Relaxed surfaces of Zr4Ru7As6 (Im-3m)

Miller indices refer to the conventional cell with roughly a = 8.2 Å. A slab's termination, or an adsorbate's site, needn't be the most stable one. Unless it was free, the lattice is the bulk crystal's, which may come from another functional.

A (111) slab (30 As, 35 Ru and 20 Zr atoms), relaxed in r2SCAN with the first 31 atoms held:
85
Lattice="11.5047 0 0 5.7523 9.9634 0 0 0 25.8718" pbc="T T F"
Ru 0 0 11.327
As 5.752 1.231 12.197
As 3.942 4.366 12.197
As 7.563 4.366 12.197
Zr 2.876 1.661 12.501
Zr 8.629 1.661 12.501
Ru 10.067 4.151 12.501
Ru 12.943 4.151 12.501
Zr 5.752 6.642 12.501
Ru 8.629 6.642 12.501
Zr 11.505 6.642 12.501
Ru 14.381 6.642 12.501
Ru 10.067 9.133 12.501
Ru 12.943 9.133 12.501
As 11.505 2.091 12.805
As 7.563 8.918 12.805
As 15.447 8.918 12.805
Ru 5.752 3.321 13.675
As 11.505 4.552 14.545
As 9.694 7.687 14.545
As 13.315 7.687 14.545
Zr 0 0 14.849
Ru 2.876 0 14.849
Zr 5.752 0 14.849
Ru 8.629 0 14.849
Ru 1.438 2.491 14.849
Ru 10.067 2.491 14.849
Zr 2.876 4.982 14.849
Zr 8.629 4.982 14.849
Ru 4.314 7.473 14.849
Ru 7.19 7.473 14.849
As 11.505 4.447 7.336
As 9.604 7.74 7.336
As 13.405 7.74 7.336
As 3.893 2.248 7.861
As 7.612 2.248 7.861
Ru 10.121 2.465 7.916
Ru 12.888 2.465 7.916
As 5.752 5.468 7.861
Ru 7.195 7.533 7.916
Ru 15.814 7.533 7.916
Ru 8.579 9.929 7.916
Ru 14.43 9.929 7.916
Zr 8.714 5.031 8.001
Zr 14.296 5.031 8.001
Zr 11.505 9.865 8.001
Zr 0 0 8.084
Ru 11.505 6.642 9.074
As 1.849 1.068 9.919
As 9.655 1.068 9.919
As 5.752 7.828 9.919
Zr 5.752 3.321 9.974
Zr 11.505 3.462 10.034
Zr 8.751 8.232 10.034
Zr 14.259 8.232 10.034
Ru 4.315 0.849 10.123
Ru 7.189 0.849 10.123
Ru 2.893 3.313 10.123
Ru 8.611 3.313 10.123
Ru 4.33 5.801 10.123
Ru 7.174 5.801 10.123
As 9.709 5.606 10.499
As 13.3 5.606 10.499
As 11.505 8.715 10.499
As 3.905 2.255 15.081
As 7.599 2.255 15.081
As 5.752 5.454 15.081
Ru 11.505 6.642 15.948
Zr 5.752 3.321 16.926
Zr 11.505 3.308 17.031
Zr 8.617 8.31 17.031
Zr 14.393 8.31 17.031
Ru 4.391 0.843 17.072
Ru 7.114 0.843 17.072
As 1.931 1.115 17.095
As 9.574 1.115 17.095
Ru 2.925 3.381 17.072
Ru 8.58 3.381 17.072
Ru 4.287 5.74 17.072
Ru 7.218 5.74 17.072
As 5.752 7.734 17.095
As 9.617 5.552 17.595
As 13.393 5.552 17.595
As 11.505 8.822 17.595
Ru 0 0 17.76

A (211) slab (24 As, 28 Ru and 16 Zr atoms), relaxed in r2SCAN:
68
Lattice="7.0452 0 0 0 11.5047 0 0 0 28.2845" pbc="T T F"
Zr 3.44 3.021 7.823
As 3.717 5.792 7.821
As 6.115 1.905 7.941
As 6.14 9.544 7.979
Ru 5.824 4.321 8.491
Ru 5.845 7.139 8.535
Ru 1.093 2.869 9.057
Ru 1.011 8.622 9.21
Zr 0.728 11.479 9.21
Zr 1.093 5.759 9.277
Ru 4.862 0.039 9.391
As 3.132 9.724 9.919
Ru 3.48 4.318 9.979
Ru 3.473 7.188 9.962
As 3.121 1.675 10.142
As 5.51 5.733 10.499
Zr 5.725 2.673 10.675
Zr 5.735 8.839 10.66
As 1.436 3.898 11.437
As 6.167 11.502 11.394
As 1.44 7.615 11.456
Ru 1.149 1.441 11.611
Ru 1.192 10.074 11.619
Ru 3.516 2.878 12.435
Ru 3.508 8.633 12.444
Zr 3.521 11.456 12.396
Ru 0.048 5.747 12.503
Zr 3.387 5.796 12.478
Ru 5.855 1.458 13.355
Ru 5.875 10.054 13.36
As 5.555 3.948 13.5
As 5.578 7.567 13.507
As 0.892 0.004 13.694
Zr 1.154 2.893 14.136
Zr 1.195 8.645 14.149
As 1.457 5.757 14.591
As 3.816 1.815 14.778
As 3.838 9.7 14.785
Ru 3.518 4.302 14.925
Ru 3.538 7.211 14.929
Zr 6.006 0.044 15.807
Ru 5.885 2.881 15.84
Ru 5.878 8.63 15.849
Ru 2.3 11.5 15.781
Zr 5.873 5.704 15.889
Ru 1.157 4.322 16.666
Ru 1.199 7.194 16.674
As 0.909 1.863 16.829
As 0.912 9.65 16.848
As 3.227 5.75 16.89
Zr 3.659 3.087 17.625
Zr 3.669 8.425 17.609
As 3.884 11.485 17.785
As 6.273 7.427 18.142
Ru 5.92 1.436 18.323
Ru 5.914 10.071 18.306
As 6.261 3.971 18.366
Ru 4.532 5.791 18.893
Zr 1.256 0.006 19.007
Ru 1.338 2.87 19.074
Zr 1.621 5.726 19.075
Ru 1.256 8.621 19.228
Ru 3.548 1.387 19.75
Ru 3.569 10.073 19.793
As 3.253 3.792 20.306
As 3.279 7.657 20.344
As 5.676 0.04 20.463
Zr 5.954 8.773 20.461

A (110) slab (12 As, 14 Ru and 8 Zr atoms), relaxed in r2SCAN with the first 15 atoms held:
34
Lattice="7.0452 0 0 -2.3484 6.6422 0 0 0 25.0666" pbc="T T F"
Ru 3.523 0 10.376
Zr 1.174 1.661 10.376
Ru -1.174 3.321 10.376
Zr 3.523 4.982 10.376
As 3.827 2.276 11.442
As 0.87 4.366 11.442
Ru 5.871 0.83 11.814
Ru -1.174 5.812 11.814
Zr 3.523 0 13.252
As 0.87 1.231 13.252
Zr -1.174 3.321 13.252
Ru 2.348 3.321 13.252
As 3.827 5.412 13.252
Ru 5.871 0.83 14.69
Ru -1.174 5.812 14.69
As 1.403 1.984 7.447
As 3.294 4.658 7.447
Zr 3.523 0 7.758
Zr -1.174 3.321 7.758
Ru 0 0 7.941
Ru 3.506 2.503 8.848
Ru 1.191 4.139 8.848
As 5.549 1.058 9.372
As -0.852 5.584 9.372
As 3.8 2.295 14.991
As 0.897 4.348 14.991
Ru 3.523 0 16.053
Ru -1.174 3.321 16.053
Zr 1.092 1.545 16.287
Zr 3.604 5.097 16.287
As 5.505 1.089 17.287
Ru 3.381 2.591 17.289
Ru 1.316 4.051 17.289
As -0.809 5.553 17.287

A (321) slab (30 As, 35 Ru and 20 Zr atoms), relaxed in r2SCAN with the first 37 atoms held:
85
Lattice="7.0452 0 0 -2.3484 17.5737 0 0 0 27.0793" pbc="T T F"
Ru 1.174 12.866 11.305
Ru -1.174 17.26 11.305
As 3.219 8.067 11.446
As 1.478 2.186 11.567
Zr 5.871 6.904 11.848
Zr 1.174 15.691 11.848
As 3.219 11.622 12.13
As 1.478 5.741 12.251
Ru 3.523 0.941 12.392
Ru 3.523 14.122 12.392
As -0.87 9.647 12.814
Ru 0 3.766 12.935
Zr 3.523 3.766 12.935
Ru 1.174 8.159 12.935
Zr -1.174 12.553 12.935
Ru 3.523 16.946 12.935
As -1.478 15.458 13.057
Ru 3.523 6.59 13.479
Ru 1.174 10.984 13.479
As 5.567 1.79 13.62
As 1.478 13.483 13.741
Zr 1.174 0.628 14.023
Zr 3.523 9.414 14.023
As 5.567 5.346 14.304
As 1.478 17.039 14.425
Ru 5.871 7.845 14.566
Ru 3.523 12.239 14.566
As 1.478 3.371 14.988
Ru 3.523 1.883 15.11
Zr 1.174 6.276 15.11
Ru -1.174 10.67 15.11
Ru 0 15.063 15.11
Zr 3.523 15.063 15.11
As 0.87 9.182 15.231
Ru 5.871 0.314 15.653
Ru 3.523 4.707 15.653
As -1.478 13.088 15.794
As 6.201 0.708 7.729
Zr 3.631 1.906 7.883
As 3.747 4.725 8.38
Ru 5.928 3.095 8.717
Zr -1.281 16.465 8.796
Ru 2.427 16.514 8.973
Ru 1.129 1.619 9.071
As 0.957 14.486 9.215
Ru 5.904 5.885 9.326
As -0.891 8.343 9.396
Zr 1.2 4.427 9.652
Zr 3.48 13.312 9.896
As 3.161 0.328 10.002
As -0.932 11.977 10.063
Ru 3.533 2.86 10.217
Ru 1.086 7.198 10.306
Zr 5.797 1.123 10.588
Ru -1.149 14.405 10.694
As 3.863 15.911 10.71
Ru 3.522 5.623 10.78
As 5.578 4.107 10.931
Zr 0.957 9.99 10.86
Ru 4.779 10.049 11.009
As 3.825 7.197 16.126
Zr 1.262 11.756 16.311
Zr 5.84 3.132 16.37
As -1.45 16.651 16.403
As 3.879 10.644 16.588
Ru 1.178 1.583 16.698
Ru 5.953 5.991 16.688
Ru 1.128 4.448 17.126
As 1.49 14.683 17.061
Zr -0.87 8.77 17.224
Ru 2.186 8.89 17.155
Ru 3.512 13.175 17.29
Zr 3.636 0.265 17.426
As 3.18 3.012 17.51
Ru 3.536 15.976 17.753
Ru -1.167 11.557 17.913
As 0.884 6.713 17.969
As 6.267 0.928 18.189
Zr -1.169 14.445 18.298
Ru -0.949 17.107 18.67
As 0.849 10.422 18.841
Ru 1.18 12.882 18.773
Zr 3.525 11.44 19.135
Ru 1.08 15.648 19.153
As 3.289 14.2 19.67
